Relaxed structures from a DFT study of C on Si's site next to F on C's site in SiC (P63mc); 4H polytype

They can include metastable forms, forms that only their symmetry keeps from distorting, and reference structures, such as a clean host or a free molecule. Many lattices were held, and may come from another functional. Learned potentials proposed many of the starting structures, and made any amorphous part.

A supercell with the defect (48 C, 1 F and 47 Si atoms, charge +3), relaxed in r2SCAN:
96
Lattice="9.2337 5.3311 0 -9.2337 5.3311 0 0 5.3311 10.0772" pbc="T T T"
Si 1.546 2.668 0.015
Si 4.573 2.665 0.031
Si -6.111 5.314 0.01
Si -3.067 5.346 0.008
Si 3.055 5.294 0.033
Si 0.008 5.377 0.006
Si 4.653 7.943 0.039
Si 1.561 7.999 0.01
Si -1.569 8.054 0.035
Si -1.503 2.852 0.062
Si -9.046 5.265 0.067
C 5.748 5.096 0.168
C 6.094 5.295 1.645
C -1.544 2.639 1.877
C 1.534 2.66 1.896
C -6.162 5.323 1.894
C -3.085 5.321 1.89
C -0.008 5.327 1.889
C 3.06 5.325 1.901
C -4.632 7.98 1.898
C -1.547 7.983 1.895
C 1.532 7.995 1.892
C 4.602 7.995 1.899
C -0.019 10.672 1.88
Si 0.004 1.782 2.536
Si -4.624 4.438 2.528
Si -1.548 4.448 2.525
Si 1.525 4.436 2.529
Si 4.566 4.408 2.523
Si -6.168 7.092 2.539
Si -3.089 7.096 2.52
Si 0 7.105 2.519
Si 3.066 7.105 2.535
Si 6.12 7.085 2.464
Si -1.575 9.757 2.451
Si 1.546 9.761 2.54
C -1.541 4.434 4.411
C 1.545 4.437 4.418
C -6.16 7.103 4.428
C -3.082 7.104 4.41
C -0.001 7.109 4.408
C 3.076 7.107 4.423
C 6.151 7.085 4.374
C -4.611 9.766 4.409
C -1.558 9.794 4.361
C 1.534 9.776 4.423
C 4.611 9.767 4.421
C -0.007 12.445 4.42
Si -3.088 5.325 4.994
Si 0.011 5.325 4.994
Si 3.081 5.332 5.038
Si -7.697 7.995 5.046
Si -4.621 7.982 5.048
Si -1.543 8.017 4.972
Si 1.54 7.998 5.038
Si 4.62 7.99 5.035
Si 7.677 7.989 5.036
Si -3.083 10.661 5.031
Si -0.009 10.67 5.026
Si 3.078 10.663 5.053
C 0.016 5.331 6.924
C -1.532 8.021 6.911
C 1.541 7.998 6.929
C 4.63 8.008 6.94
C -6.144 10.657 6.928
C -3.073 10.657 6.922
C -0.004 10.671 6.921
C 6.17 10.673 6.927
C 1.535 13.334 6.934
C -4.612 7.972 6.961
C 3.093 10.661 6.95
C -1.563 13.343 6.953
Si -1.52 6.237 7.201
Si 1.565 6.228 7.543
Si -3.087 8.887 7.547
Si 0.019 8.905 7.541
Si -4.606 11.556 7.548
Si 1.545 11.557 7.549
Si -0.007 14.21 7.548
Si -6.151 8.878 7.561
Si 3.077 8.883 7.556
Si 6.138 8.926 7.589
Si 4.641 11.518 7.593
Si -1.544 11.56 7.556
C 1.569 6.22 9.444
C -3.058 8.851 9.447
C 0.014 8.909 9.444
C -4.59 11.566 9.448
C 1.564 11.567 9.449
C -0.021 14.252 9.448
F -1.261 6.39 9.521
C -6.117 8.853 9.457
C 3.065 8.878 9.456
C -1.55 11.601 9.454
C 6.106 9.118 9.559
C 4.789 11.391 9.562

A supercell with the defect (48 C, 1 F and 47 Si atoms, charge +3), relaxed in HSE06:
96
Lattice="9.2337 5.3311 0 -9.2337 5.3311 0 0 5.3311 10.0772" pbc="T T T"
Si 1.546 2.668 0.015
Si 4.573 2.666 0.032
Si -6.109 5.314 0.009
Si -3.067 5.346 0.008
Si 3.055 5.293 0.034
Si 0.008 5.378 0.005
Si 4.653 7.941 0.038
Si 1.56 8 0.01
Si -1.57 8.055 0.035
Si -1.501 2.854 0.062
Si -9.043 5.266 0.067
C 5.743 5.093 0.17
C 6.092 5.294 1.641
C -1.545 2.639 1.878
C 1.533 2.659 1.896
C -6.162 5.323 1.893
C -3.085 5.321 1.89
C -0.008 5.327 1.89
C 3.059 5.325 1.902
C -4.633 7.979 1.899
C -1.548 7.983 1.895
C 1.531 7.995 1.892
C 4.602 7.995 1.899
C -0.02 10.671 1.881
Si 0.004 1.782 2.536
Si -4.625 4.438 2.528
Si -1.548 4.447 2.525
Si 1.525 4.435 2.529
Si 4.565 4.407 2.523
Si -6.169 7.091 2.539
Si -3.09 7.096 2.52
Si -0.001 7.104 2.519
Si 3.065 7.105 2.535
Si 6.119 7.083 2.464
Si -1.577 9.758 2.45
Si 1.546 9.761 2.539
C -1.541 4.433 4.411
C 1.545 4.436 4.418
C -6.16 7.102 4.428
C -3.082 7.103 4.41
C -0.001 7.109 4.408
C 3.076 7.107 4.423
C 6.151 7.084 4.374
C -4.611 9.765 4.409
C -1.558 9.794 4.36
C 1.534 9.776 4.423
C 4.611 9.767 4.421
C -0.008 12.445 4.421
Si -3.088 5.325 4.994
Si 0.012 5.325 4.992
Si 3.082 5.331 5.037
Si -7.697 7.994 5.046
Si -4.621 7.981 5.049
Si -1.543 8.018 4.971
Si 1.54 7.998 5.037
Si 4.62 7.99 5.034
Si 7.677 7.989 5.036
Si -3.083 10.661 5.031
Si -0.009 10.67 5.025
Si 3.077 10.662 5.053
C 0.017 5.331 6.924
C -1.532 8.022 6.91
C 1.541 7.998 6.929
C 4.63 8.008 6.94
C -6.143 10.657 6.928
C -3.073 10.658 6.923
C -0.004 10.671 6.921
C 6.171 10.673 6.926
C 1.536 13.334 6.935
C -4.612 7.971 6.962
C 3.093 10.661 6.951
C -1.564 13.344 6.955
Si -1.519 6.238 7.197
Si 1.566 6.228 7.543
Si -3.087 8.888 7.547
Si 0.019 8.906 7.54
Si -4.606 11.556 7.548
Si 1.545 11.557 7.549
Si -0.007 14.21 7.548
Si -6.15 8.878 7.561
Si 3.077 8.883 7.556
Si 6.137 8.927 7.591
Si 4.641 11.517 7.595
Si -1.544 11.56 7.557
C 1.571 6.221 9.444
C -3.058 8.851 9.447
C 0.015 8.911 9.443
C -4.589 11.567 9.448
C 1.565 11.568 9.449
C -0.021 14.253 9.449
F -1.255 6.394 9.519
C -6.116 8.852 9.457
C 3.066 8.879 9.456
C -1.55 11.602 9.454
C 6.104 9.123 9.561
C 4.792 11.387 9.564

A supercell with the defect (48 C, 1 F and 47 Si atoms, charge +3), relaxed in PBEsol:
96
Lattice="9.2337 5.3311 0 -9.2337 5.3311 0 0 5.3311 10.0772" pbc="T T T"
Si 1.547 2.668 0.014
Si 4.578 2.667 0.03
Si -6.109 5.314 0.01
Si -3.067 5.345 0.009
Si 3.058 5.296 0.032
Si 0.008 5.379 0.006
Si 4.649 7.938 0.037
Si 1.558 8 0.01
Si -1.575 8.053 0.034
Si -1.507 2.863 0.059
Si -9.042 5.259 0.062
C 5.747 5.096 0.17
C 6.094 5.295 1.637
C -1.546 2.634 1.876
C 1.535 2.661 1.895
C -6.163 5.324 1.894
C -3.086 5.32 1.891
C -0.008 5.325 1.89
C 3.061 5.327 1.902
C -4.63 7.98 1.898
C -1.548 7.981 1.896
C 1.53 7.995 1.892
C 4.601 7.996 1.9
C -0.024 10.673 1.879
Si 0.005 1.783 2.536
Si -4.624 4.438 2.53
Si -1.548 4.446 2.526
Si 1.526 4.437 2.53
Si 4.569 4.409 2.524
Si -6.167 7.092 2.539
Si -3.089 7.094 2.523
Si -0.002 7.104 2.521
Si 3.065 7.106 2.536
Si 6.118 7.078 2.464
Si -1.582 9.758 2.452
Si 1.544 9.761 2.538
C -1.541 4.432 4.413
C 1.545 4.437 4.418
C -6.16 7.103 4.427
C -3.081 7.103 4.413
C -0.001 7.108 4.411
C 3.077 7.108 4.423
C 6.151 7.084 4.373
C -4.609 9.765 4.41
C -1.558 9.794 4.36
C 1.534 9.777 4.423
C 4.612 9.768 4.424
C -0.008 12.446 4.42
Si -3.085 5.326 5.003
Si 0.01 5.326 4.999
Si 3.082 5.332 5.037
Si -7.697 7.995 5.045
Si -1.543 8.016 4.978
Si 1.539 7.998 5.037
Si 4.621 7.99 5.035
Si 7.676 7.989 5.038
Si -3.082 10.661 5.033
Si -0.01 10.67 5.025
Si -4.621 7.981 5.05
Si 3.078 10.663 5.053
C 0.02 5.329 6.926
C -1.532 8.026 6.912
C 1.542 7.998 6.929
C 4.631 8.008 6.94
C -6.141 10.656 6.927
C -3.073 10.659 6.922
C -0.003 10.673 6.92
C 6.171 10.673 6.933
C 1.536 13.334 6.933
C -4.613 7.97 6.963
C 3.093 10.661 6.951
C -1.565 13.343 6.955
Si -1.516 6.24 7.237
Si 1.567 6.227 7.541
Si -3.088 8.89 7.545
Si 0.019 8.907 7.539
Si -4.605 11.557 7.547
Si 1.545 11.557 7.547
Si -0.006 14.208 7.546
Si -6.151 8.879 7.56
Si 3.078 8.883 7.555
Si 6.137 8.926 7.596
Si 4.64 11.517 7.599
Si -1.544 11.559 7.556
C 1.573 6.221 9.441
C -3.066 8.854 9.445
C 0.017 8.912 9.441
C -4.589 11.567 9.446
C 1.566 11.568 9.447
C -0.023 14.245 9.446
F -1.278 6.377 9.461
C -6.118 8.852 9.457
C 3.068 8.88 9.454
C -1.551 11.6 9.454
C 6.106 9.126 9.562
C 4.795 11.387 9.565

A supercell with the defect (48 C, 1 F and 47 Si atoms, charge +3), relaxed in RPBE:
96
Lattice="9.2337 5.3311 0 -9.2337 5.3311 0 0 5.3311 10.0772" pbc="T T T"
Si 1.547 2.668 0.015
Si 4.578 2.667 0.03
Si -6.109 5.313 0.009
Si -3.068 5.346 0.009
Si 3.058 5.296 0.032
Si 0.008 5.379 0.006
Si 4.648 7.94 0.037
Si 1.559 7.998 0.01
Si -1.573 8.052 0.034
Si -1.509 2.871 0.061
Si -9.036 5.252 0.064
C 5.748 5.096 0.17
C 6.096 5.296 1.643
C -1.546 2.634 1.876
C 1.535 2.66 1.895
C -6.162 5.324 1.894
C -3.086 5.32 1.891
C -0.008 5.325 1.89
C 3.061 5.327 1.902
C -4.63 7.98 1.899
C -1.548 7.982 1.897
C 1.53 7.995 1.892
C 4.601 7.996 1.9
C -0.024 10.672 1.879
Si 0.005 1.783 2.535
Si -4.624 4.438 2.531
Si -1.548 4.446 2.527
Si 1.526 4.437 2.53
Si 4.569 4.409 2.525
Si -6.167 7.092 2.54
Si -3.089 7.095 2.524
Si -0.002 7.104 2.522
Si 3.065 7.106 2.536
Si 6.118 7.079 2.466
Si -1.581 9.757 2.453
Si 1.545 9.761 2.538
C -1.541 4.432 4.413
C 1.545 4.437 4.418
C -6.16 7.103 4.427
C -3.081 7.104 4.413
C -0.001 7.109 4.411
C 3.077 7.108 4.424
C 6.151 7.084 4.373
C -4.609 9.765 4.41
C -1.558 9.794 4.36
C 1.534 9.777 4.423
C 4.612 9.768 4.424
C -0.008 12.446 4.42
Si -3.085 5.326 5.004
Si 0.01 5.326 5
Si 3.082 5.332 5.037
Si -7.697 7.995 5.045
Si -1.543 8.016 4.979
Si 1.539 7.998 5.037
Si 4.621 7.99 5.035
Si 7.676 7.989 5.037
Si -3.082 10.661 5.032
Si -0.01 10.67 5.025
Si -4.621 7.981 5.05
Si 3.078 10.663 5.053
C 0.02 5.328 6.926
C -1.532 8.026 6.912
C 1.542 7.998 6.929
C 4.631 8.008 6.94
C -6.141 10.656 6.928
C -3.073 10.659 6.922
C -0.003 10.673 6.92
C 6.172 10.673 6.933
C 1.536 13.334 6.933
C -4.613 7.971 6.963
C 3.093 10.662 6.951
C -1.565 13.343 6.954
Si -1.516 6.24 7.238
Si 1.567 6.227 7.541
Si -3.088 8.89 7.545
Si 0.019 8.907 7.539
Si -4.605 11.557 7.547
Si 1.546 11.557 7.547
Si -0.006 14.208 7.546
Si -6.151 8.879 7.56
Si 3.078 8.883 7.555
Si 6.138 8.926 7.595
Si 4.64 11.518 7.598
Si -1.544 11.56 7.556
C 1.572 6.222 9.441
F -1.29 6.371 9.449
C -3.067 8.856 9.444
C 0.017 8.911 9.441
C -4.59 11.568 9.446
C 1.566 11.567 9.447
C -0.021 14.242 9.446
C -6.118 8.852 9.457
C 3.067 8.879 9.454
C -1.551 11.6 9.454
C 6.108 9.121 9.56
C 4.792 11.391 9.563
